Relaxed structures from a DFT study of these cases:
- HfCl4 adsorbed on a full inhibitor layer of ethanol (bound by EtOH → C2H5O* + ½ H2; 6.7 per nm²) on bare W(110)
- the reaction HfCl4 → HfCl3* + Cl* at a full inhibitor layer of ethanol (bound by EtOH → C2H5O* + ½ H2; 6.7 per nm²) on bare W(110)
- the reaction [C2H5O]* + HfCl4 → Cl* + [C2H5O]HfCl3 at a full inhibitor layer of ethanol (bound by EtOH → C2H5O* + ½ H2; 6.7 per nm²) on bare W(110)
- HfCl4 adsorbed on a full inhibitor layer of ethanol (bound by EtOH → C2H5O* + ½ H2; 6.7 per nm²), less one molecule per cell, on bare W(110)
- the reaction HfCl4 → HfCl3* + Cl* at a full inhibitor layer of ethanol (bound by EtOH → C2H5O* + ½ H2; 6.7 per nm²), less one molecule per cell, on bare W(110)
- the reaction [C2H5O]* + HfCl4 → Cl* + [C2H5O]HfCl3 at a full inhibitor layer of ethanol (bound by EtOH → C2H5O* + ½ H2; 6.7 per nm²), less one molecule per cell, on bare W(110)

They can include metastable forms and reference structures, such as a clean host or a free molecule. Learned potentials proposed many of the starting structures, and made any amorphous part.

A slab (C18H45O9W84), relaxed in r2SCAN+rVV10 with the first 42 atoms held:
156
Lattice="12.9382 0 0 -5.9863 11.47 0 0 0 25" pbc="T T F"
W 3.862 0.273 6
W 11.586 0.819 6
W 6.373 1.365 6
W 1.159 1.912 6
W 8.883 2.458 6
W 3.669 3.004 6
W -1.545 3.55 6
W 6.179 4.096 6
W 0.965 4.643 6
W 8.69 5.189 6
W 3.476 5.735 6
W -1.738 6.281 6
W 5.986 6.827 6
W 0.772 7.374 6
W 8.497 7.92 6
W 3.283 8.466 6
W -1.931 9.012 6
W 5.793 9.558 6
W 0.579 10.104 6
W -4.635 10.651 6
W 3.09 11.197 6
W 0 0 8.235
W 7.724 0.546 8.235
W 2.51 1.092 8.235
W 10.235 1.639 8.235
W 5.021 2.185 8.235
W -0.193 2.731 8.235
W 7.531 3.277 8.235
W 2.317 3.823 8.235
W 10.042 4.37 8.235
W 4.828 4.916 8.235
W -0.386 5.462 8.235
W 7.338 6.008 8.235
W 2.124 6.554 8.235
W -3.09 7.101 8.235
W 4.635 7.647 8.235
W -0.579 8.193 8.235
W 7.145 8.739 8.235
W 1.931 9.285 8.235
W -3.283 9.832 8.235
W 4.441 10.378 8.235
W -0.772 10.924 8.235
W 5.991 6.825 10.45
W 3.868 0.283 10.498
W 11.589 0.821 10.512
W 6.358 1.378 10.476
W 1.161 1.914 10.461
W 8.882 2.457 10.467
W 3.664 3.019 10.489
W -1.545 3.542 10.459
W 6.17 4.081 10.469
W 0.951 4.622 10.461
W 8.694 5.185 10.461
W 3.484 5.761 10.466
W -1.722 6.3 10.463
W 0.791 7.386 10.465
W 8.515 7.932 10.485
W 3.298 8.499 10.491
W -1.926 9.027 10.501
W 5.769 9.539 10.5
W 0.569 10.082 10.484
W -4.641 10.657 10.465
W 3.081 11.19 10.458
W 2.156 6.502 12.544
W 0.077 0.025 12.628
W 7.727 0.497 12.551
W 2.465 1.067 12.596
W 10.154 1.618 12.612
W 2.366 3.861 12.621
W 10.072 4.45 12.592
W 4.918 4.951 12.583
W -0.387 5.447 12.568
W 7.37 6.037 12.6
W -3.089 7.028 12.643
W 7.145 8.658 12.579
W 7.509 3.244 12.677
W -0.556 8.182 12.714
W 1.882 9.304 12.693
W -3.231 9.91 12.728
W -0.8 10.997 12.674
W 5.099 2.223 12.815
W -0.2 2.713 12.848
W 4.386 10.426 12.844
W 4.672 7.62 12.876
O 3.155 2.427 14.048
O 9.274 3.192 14.078
O -2.368 8.381 14.099
O -5.1 9.9 14.119
O 5.233 0.785 14.375
O 0.763 8.594 14.43
O -0.325 2.808 14.773
O 4.648 7.466 14.799
O 4.617 10.421 14.759
H 2.155 7.158 14.998
H 7.17 0.954 15.08
H 0.452 6.67 15.14
H 5.137 5.544 15.321
C 1.145 7.509 15.291
C 9.451 3.674 15.433
H -0.139 0.923 15.536
C 6.135 0.902 15.466
C 2.905 2.27 15.463
H 8.998 4.669 15.465
C -2.188 8.406 15.537
H 8.074 8.437 15.526
H 6.509 9.267 15.548
C 7.588 9.415 15.464
H 11.184 1.576 15.574
H 1.845 2.03 15.557
H 10.528 3.778 15.586
H 6.401 6.735 15.58
H 2.784 10.781 15.615
C -0.701 1.847 15.725
H -1.792 6.296 15.729
C 5.314 6.577 15.661
H -1.17 8.747 15.705
H 3.5 1.416 15.792
H 2.675 4.377 15.835
H 3.443 9.148 15.809
C 3.704 10.21 15.812
H -2.86 9.162 15.934
H 0.241 10.29 15.899
H 5.932 1.864 15.954
H -3.476 6.746 16.007
H 4.315 3.762 16.107
C 3.254 3.529 16.214
C -2.441 7.06 16.163
H -3.935 10.88 16.187
H 9.099 1.721 16.286
H 7.726 2.836 16.404
C 8.812 2.762 16.449
C 0 11.216 16.42
C -4.832 10.36 16.533
C 1.161 7.888 16.76
H -5.57 11.108 16.81
H -1.02 11.157 16.812
H 1.847 8.708 16.965
C -0.463 2.365 17.131
C 4.841 6.747 17.09
H 0.17 8.174 17.114
H 10.513 0.19 17.198
H 3.77 6.55 17.165
H -2.251 7.118 17.239
C 4.3 10.594 17.151
H 0.59 2.607 17.283
H -1.043 3.274 17.31
H 3.033 3.396 17.276
H 1.481 7.019 17.34
H 5.222 10.042 17.342
H 0.689 11.332 17.261
H 5.028 7.762 17.446
H -4.577 9.794 17.433
H 9.137 3.056 17.45
H 5.365 6.047 17.746
H -0.754 1.62 17.874
H 3.594 10.362 17.954

A slab (C18H45O9W84), relaxed in r2SCAN+rVV10 with the first 42 atoms held:
156
Lattice="12.9382 0 0 -5.9863 11.47 0 0 0 25" pbc="T T F"
W 3.862 0.273 6
W 11.586 0.819 6
W 6.373 1.365 6
W 1.159 1.912 6
W 8.883 2.458 6
W 3.669 3.004 6
W -1.545 3.55 6
W 6.179 4.096 6
W 0.965 4.643 6
W 8.69 5.189 6
W 3.476 5.735 6
W -1.738 6.281 6
W 5.986 6.827 6
W 0.772 7.374 6
W 8.497 7.92 6
W 3.283 8.466 6
W -1.931 9.012 6
W 5.793 9.558 6
W 0.579 10.104 6
W -4.635 10.651 6
W 3.09 11.197 6
W 0 0 8.235
W 7.724 0.546 8.235
W 2.51 1.092 8.235
W 10.235 1.639 8.235
W 5.021 2.185 8.235
W -0.193 2.731 8.235
W 7.531 3.277 8.235
W 2.317 3.823 8.235
W 10.042 4.37 8.235
W 4.828 4.916 8.235
W -0.386 5.462 8.235
W 7.338 6.008 8.235
W 2.124 6.554 8.235
W -3.09 7.101 8.235
W 4.635 7.647 8.235
W -0.579 8.193 8.235
W 7.145 8.739 8.235
W 1.931 9.285 8.235
W -3.283 9.832 8.235
W 4.441 10.378 8.235
W -0.772 10.924 8.235
W 8.677 5.179 10.449
W 3.854 0.252 10.493
W 11.583 0.805 10.461
W 6.373 1.367 10.462
W 1.157 1.911 10.482
W 8.882 2.447 10.463
W 3.659 2.994 10.488
W -1.552 3.537 10.465
W 6.177 4.093 10.47
W 0.959 4.645 10.48
W 3.466 5.719 10.49
W -1.73 6.286 10.47
W 5.992 6.83 10.489
W 0.771 7.373 10.476
W 8.497 7.935 10.475
W 3.289 8.459 10.48
W -1.926 9.014 10.471
W 5.783 9.554 10.493
W 0.58 10.077 10.457
W -4.643 10.654 10.509
W 3.08 11.179 10.469
W -0.025 0.096 12.638
W 7.671 0.489 12.612
W 10.142 1.627 12.621
W 5.017 2.187 12.578
W -0.364 2.687 12.629
W 10.056 4.395 12.608
W 7.387 6.031 12.609
W 2.134 6.429 12.646
W -3.062 7.058 12.578
W 4.663 7.631 12.632
W -0.823 10.932 12.607
W 7.559 3.274 12.681
W 2.341 3.764 12.68
W 4.83 4.782 12.718
W -0.305 5.543 12.665
W -0.572 8.155 12.693
W 1.918 9.332 12.67
W -3.329 9.822 12.671
W 4.399 10.279 12.671
W 2.381 1.048 12.788
W 7.125 8.642 12.776
O 4.262 0.854 14.031
O 8.502 1.729 14.128
O -1.2 4.244 14.081
O 6.692 4.769 14.146
O 3.892 6.341 14.094
O 6.148 10.256 14.072
O 0.611 8.939 14.343
O 2.2 2.55 14.395
O -4.285 9.048 14.374
H -3.706 7.108 14.844
H 0.247 2.232 14.959
H 1.09 7.181 15.282
C -3.673 8.138 15.28
C 1.166 2.705 15.359
H 10.206 4.206 15.441
H -2.624 8.422 15.389
C 4.409 0.91 15.455
C 8.775 1.639 15.54
H 0.98 3.776 15.471
C -1.638 4.248 15.455
H 8.173 4.676 15.545
C 7.093 4.868 15.518
C 4.013 6.477 15.518
C 1.077 8.258 15.501
C 6.295 10.176 15.499
H 5.473 1.045 15.648
H -1.456 6.366 15.626
H 2.381 11.001 15.594
H 9.859 1.613 15.65
H 2.108 8.584 15.677
H -1.508 10.262 15.698
H 7.359 10.259 15.708
H 3.875 1.795 15.797
H 3.351 4.459 15.846
H 6.947 5.902 15.843
H 5.069 6.355 15.764
H 3.733 7.502 15.776
H 5.952 9.175 15.784
H -3.133 10.942 15.801
H 11.799 0.757 15.871
H -1.281 3.325 15.922
H 8.424 2.561 16.006
H 6.391 2.892 15.964
H 4.448 11.103 16.023
H 2.096 5.668 16.074
C -2.088 11.106 16.073
C 8.141 0.428 16.18
H 7.058 0.518 16.236
C -1.172 5.476 16.191
C 3.153 5.461 16.232
C 5.509 11.236 16.212
H -0.088 5.485 16.313
C 6.331 3.895 16.384
H 5.278 4.159 16.451
H 7.536 7.828 16.547
H 1.617 0.999 16.61
C 8.59 8.095 16.635
H -0.799 8.279 16.587
C 1.478 2.077 16.7
C 0.248 8.551 16.732
H 0.297 9.609 16.993
H -4.276 9.06 17.143
H 8.527 0.301 17.196
H 2.369 2.514 17.156
H -1.633 5.514 17.182
H -1.999 11.144 17.163
H 3.36 5.484 17.306
H 9.086 7.345 17.257
H 5.688 11.16 17.289
H 0.636 2.254 17.375
H 6.751 3.881 17.394
H 0.635 7.971 17.575

A slab (C18Cl4H45HfO9W84), relaxed in r2SCAN+rVV10 with the first 42 atoms held:
161
Lattice="12.9382 0 0 -5.9863 11.47 0 0 0 30" pbc="T T F"
W 3.862 0.273 6
W 11.586 0.819 6
W 6.373 1.365 6
W 1.159 1.912 6
W 8.883 2.458 6
W 3.669 3.004 6
W -1.545 3.55 6
W 6.179 4.096 6
W 0.965 4.643 6
W 8.69 5.189 6
W 3.476 5.735 6
W -1.738 6.281 6
W 5.986 6.827 6
W 0.772 7.374 6
W 8.497 7.92 6
W 3.283 8.466 6
W -1.931 9.012 6
W 5.793 9.558 6
W 0.579 10.104 6
W -4.635 10.651 6
W 3.09 11.197 6
W 0 0 8.235
W 7.724 0.546 8.235
W 2.51 1.092 8.235
W 10.235 1.639 8.235
W 5.021 2.185 8.235
W -0.193 2.731 8.235
W 7.531 3.277 8.235
W 2.317 3.823 8.235
W 10.042 4.37 8.235
W 4.828 4.916 8.235
W -0.386 5.462 8.235
W 7.338 6.008 8.235
W 2.124 6.554 8.235
W -3.09 7.101 8.235
W 4.635 7.647 8.235
W -0.579 8.193 8.235
W 7.145 8.739 8.235
W 1.931 9.285 8.235
W -3.283 9.832 8.235
W 4.441 10.378 8.235
W -0.772 10.924 8.235
W 3.861 0.264 10.495
W 11.58 0.803 10.46
W 6.377 1.364 10.468
W 1.158 1.911 10.477
W 8.871 2.426 10.463
W 3.66 2.995 10.49
W -1.556 3.543 10.47
W 6.18 4.083 10.467
W 0.954 4.646 10.473
W 8.688 5.182 10.465
W 3.458 5.719 10.482
W -1.74 6.27 10.469
W 5.987 6.818 10.483
W 0.764 7.381 10.47
W 8.494 7.917 10.482
W 3.289 8.453 10.469
W -1.932 9.003 10.475
W 5.784 9.548 10.476
W 0.59 10.099 10.485
W -4.642 10.658 10.508
W 3.079 11.176 10.462
W 0.003 0.097 12.649
W 10.169 1.572 12.566
W 5.026 2.184 12.594
W -0.313 2.683 12.626
W 7.508 3.226 12.638
W 9.999 4.381 12.625
W -0.325 5.548 12.644
W 7.343 5.997 12.617
W 2.128 6.418 12.649
W 4.651 7.621 12.619
W 1.953 9.301 12.621
W -3.289 9.847 12.62
W 4.425 10.275 12.643
W -0.835 10.919 12.604
W 2.329 3.758 12.676
W 4.804 4.803 12.729
W -3.129 7.091 12.65
W -0.594 8.134 12.669
W 7.068 8.629 12.745
W 7.741 0.576 12.776
W 2.388 1.065 12.805
O 4.305 0.874 14.04
O -1.206 4.227 14.032
O 6.627 4.671 14.1
O 3.873 6.372 14.104
O -4.061 8.544 14.103
O 6.174 10.232 14.074
O 0.548 9.012 14.227
O 2.248 2.581 14.416
H 0.307 2.263 15.013
Cl 7.772 0.296 15.223
H 1.14 7.349 15.27
C 1.214 2.787 15.373
H 1.003 3.86 15.397
H 10.206 4.139 15.401
C -1.64 4.247 15.411
C 4.381 0.873 15.485
C 6.911 4.598 15.512
H -1.547 6.369 15.484
C 3.986 6.646 15.514
C 0.996 8.424 15.452
C -3.802 8.482 15.518
C 6.143 10.254 15.515
H 8 4.538 15.6
H -2.721 8.385 15.627
H -1.921 10.254 15.599
H -3.398 11.223 15.621
H 11.705 0.879 15.717
H 8.766 6.396 15.74
H 3.615 7.66 15.679
H 1.961 8.883 15.686
H 4.275 11.319 15.716
H 5.435 0.817 15.751
H 3.955 1.814 15.82
H 6.688 2.483 15.792
H 5.052 6.64 15.756
H 5.738 9.286 15.832
H -1.229 3.358 15.894
H 5.186 3.416 15.931
H 7.178 10.341 15.854
H 6.578 5.531 15.965
H 7.348 7.423 16.012
H -4.107 9.427 15.961
C -2.371 11.165 15.989
C 5.313 11.39 16.05
H 3.538 4.617 16.063
C -1.235 5.522 16.1
H 2.154 5.705 16.133
C 6.252 3.414 16.153
H -0.155 5.584 16.239
C 8.425 7.337 16.169
C 3.225 5.628 16.326
H -0.947 8.26 16.371
C 0.04 8.665 16.59
H 9.861 2.28 16.715
H 1.651 1.211 16.801
C 1.546 2.294 16.765
H -0.054 9.732 16.79
H 2.461 2.751 17.147
H -1.721 5.598 17.077
H -2.371 11.124 17.08
H 5.326 11.353 17.143
H 6.379 3.46 17.239
H 8.629 7.342 17.243
H 0.73 2.575 17.436
H 3.402 5.794 17.391
H 0.415 8.176 17.493
C 9.624 2.551 17.747
H 9.002 3.453 17.726
H -1.49 3.602 18.217
Cl 3.049 9.491 18.219
O 8.854 1.504 18.288
H 11.489 1.871 18.581
C 10.862 2.763 18.592
Cl 5.732 0.223 18.843
Hf 2.065 11.466 19.003
H 10.582 2.976 19.625
Cl 8.553 0.066 21.268

A slab (C16ClH40O8W84), relaxed in r2SCAN+rVV10 with the first 42 atoms held:
149
Lattice="12.9382 0 0 -5.9863 11.47 0 0 0 30" pbc="T T F"
W 3.862 0.273 6
W 11.586 0.819 6
W 6.373 1.365 6
W 1.159 1.912 6
W 8.883 2.458 6
W 3.669 3.004 6
W -1.545 3.55 6
W 6.179 4.096 6
W 0.965 4.643 6
W 8.69 5.189 6
W 3.476 5.735 6
W -1.738 6.281 6
W 5.986 6.827 6
W 0.772 7.374 6
W 8.497 7.92 6
W 3.283 8.466 6
W -1.931 9.012 6
W 5.793 9.558 6
W 0.579 10.104 6
W -4.635 10.651 6
W 3.09 11.197 6
W 0 0 8.235
W 7.724 0.546 8.235
W 2.51 1.092 8.235
W 10.235 1.639 8.235
W 5.021 2.185 8.235
W -0.193 2.731 8.235
W 7.531 3.277 8.235
W 2.317 3.823 8.235
W 10.042 4.37 8.235
W 4.828 4.916 8.235
W -0.386 5.462 8.235
W 7.338 6.008 8.235
W 2.124 6.554 8.235
W -3.09 7.101 8.235
W 4.635 7.647 8.235
W -0.579 8.193 8.235
W 7.145 8.739 8.235
W 1.931 9.285 8.235
W -3.283 9.832 8.235
W 4.441 10.378 8.235
W -0.772 10.924 8.235
W 3.861 0.265 10.486
W 11.578 0.802 10.46
W 6.377 1.365 10.461
W 1.158 1.908 10.478
W 8.869 2.428 10.464
W 3.657 2.995 10.485
W -1.556 3.543 10.471
W 6.182 4.083 10.461
W 0.951 4.645 10.476
W 8.69 5.184 10.462
W 3.46 5.717 10.489
W -1.738 6.275 10.477
W 5.986 6.82 10.481
W 0.764 7.377 10.479
W 8.495 7.918 10.479
W 3.287 8.451 10.475
W -1.928 9 10.471
W 5.784 9.545 10.481
W 0.588 10.099 10.49
W -4.644 10.659 10.502
W 3.079 11.174 10.459
W 0.002 0.09 12.648
W 10.168 1.567 12.564
W 5.018 2.193 12.578
W -0.321 2.683 12.626
W 7.503 3.232 12.642
W 10.003 4.383 12.624
W 7.343 6.002 12.602
W 4.653 7.614 12.629
W 1.951 9.3 12.633
W -3.282 9.85 12.6
W 4.423 10.271 12.643
W -0.847 10.927 12.6
W 2.314 3.756 12.677
W 4.801 4.8 12.719
W -0.332 5.538 12.659
W 2.118 6.41 12.653
W -3.126 7.093 12.663
W -0.584 8.14 12.69
W 7.076 8.627 12.749
W 7.734 0.568 12.771
W 2.393 1.052 12.806
O -1.229 4.195 14.044
O 4.33 0.895 14.057
O 6.722 4.693 14.135
O 3.893 6.331 14.101
O -4.012 8.581 14.111
O 6.175 10.216 14.071
O 0.627 8.923 14.284
O 2.213 2.538 14.393
H 0.241 2.259 14.907
Cl 7.766 0.313 15.171
H 1.275 7.203 15.197
C 4.64 1.216 15.436
H 5.665 1.574 15.438
C 1.187 2.609 15.369
C -1.635 4.159 15.436
H 8.311 4.93 15.388
C 1.152 8.272 15.44
H 10.214 4.04 15.45
C 7.221 4.88 15.475
C 4.051 6.453 15.526
C -3.625 8.849 15.471
H -2.531 8.833 15.491
C 6.091 10.19 15.51
H -1.612 6.283 15.646
H 2.138 8.71 15.626
H 11.552 0.791 15.723
H 3.968 2.023 15.722
H 1.066 3.656 15.658
H 5.123 6.423 15.73
H -3.945 9.869 15.702
H 4.176 11.169 15.681
H 6.88 5.858 15.819
H 3.685 7.441 15.813
H 5.703 9.198 15.772
H -1.211 3.257 15.882
H 3.617 4.373 15.855
H 7.108 10.288 15.895
H -0.921 10.647 15.852
C 5.201 11.282 16.041
H 7.217 2.819 16.089
H 2.24 5.447 16.105
H 1.575 0.693 16.238
C 3.317 5.348 16.246
C -1.205 5.407 16.155
H -0.117 5.502 16.159
H 9.072 6.844 16.199
C 4.516 0 16.308
C 6.798 3.776 16.406
H 7.637 7.865 16.396
C 8.728 7.851 16.435
H 5.711 3.693 16.451
H -0.744 8.169 16.474
H -2.506 11.173 16.456
C 1.452 1.727 16.567
C 0.293 8.442 16.673
H 0.328 9.468 17.035
H 2.345 2.033 17.114
H 5.191 11.244 17.134
H 0.6 1.772 17.25
H -1.562 5.389 17.189
H 4.963 0.206 17.285
H 3.539 5.391 17.315
H 7.166 3.997 17.411
H 0.669 7.786 17.464
H -3.893 8.1 17.451

A molecule (C2Cl3H5HfO), relaxed in r2SCAN+rVV10:
12
C2Cl3H5HfO
C 1.378 1.248 0.207
C 0.148 1.052 -0.65
O -0.515 -0.149 -0.305
H 1.883 2.173 -0.076
H 2.075 0.42 0.076
H 1.106 1.313 1.261
H -0.561 1.874 -0.517
H 0.41 0.996 -1.71
Hf -1.262 -1.757 0.26
Cl -2.214 -2.817 -1.577
Cl 0.431 -3.065 1.167
Cl -2.878 -1.289 1.865
